Relaxed surfaces of TbYAs2 (P4/mmm)

Miller indices refer to the conventional cell with roughly a = 4.1 Å, c = 5.8 Å. A slab's termination, or an adsorbate's site, needn't be the most stable one. Unless it was free, the lattice is the bulk crystal's, which may come from another functional.

A (001) slab (6 As, 3 Tb and 3 Y atoms), relaxed in r2SCAN+rVV10 with the first 4 atoms held:
12
Lattice="4.1069 0 0 0 4.1069 0 0 0 29.9005" pbc="T T F"
Tb 0 0 13.498
As 2.053 2.053 13.498
As 0 0 16.402
Y 2.053 2.053 16.402
As 2.053 2.053 7.636
Tb 0 0 7.788
As 0 0 10.603
Y 2.053 2.053 10.589
Tb 0 0 19.315
As 2.053 2.053 19.294
Y 2.053 2.053 22.114
As 0 0 22.27

A (110) slab (10 As, 5 Tb and 5 Y atoms), relaxed in r2SCAN+rVV10:
20
Lattice="5.8082 0 0 0 5.808 0 0 0 26.996" pbc="T T F"
As 2.904 0 7.631
As 0 2.904 7.634
Tb 0 0 7.783
Y 2.904 2.904 7.789
As 0 0 10.601
Y 2.904 0 10.583
Tb 0 2.904 10.583
As 2.904 2.904 10.607
Tb 0 0 13.498
As 2.904 0 13.498
As 0 2.904 13.498
Y 2.904 2.904 13.498
As 0 0 16.395
Y 2.904 0 16.413
Tb 0 2.904 16.413
As 2.904 2.904 16.389
Tb 0 0 19.213
Y 2.904 2.904 19.207
As 2.904 0 19.365
As 0 2.904 19.362
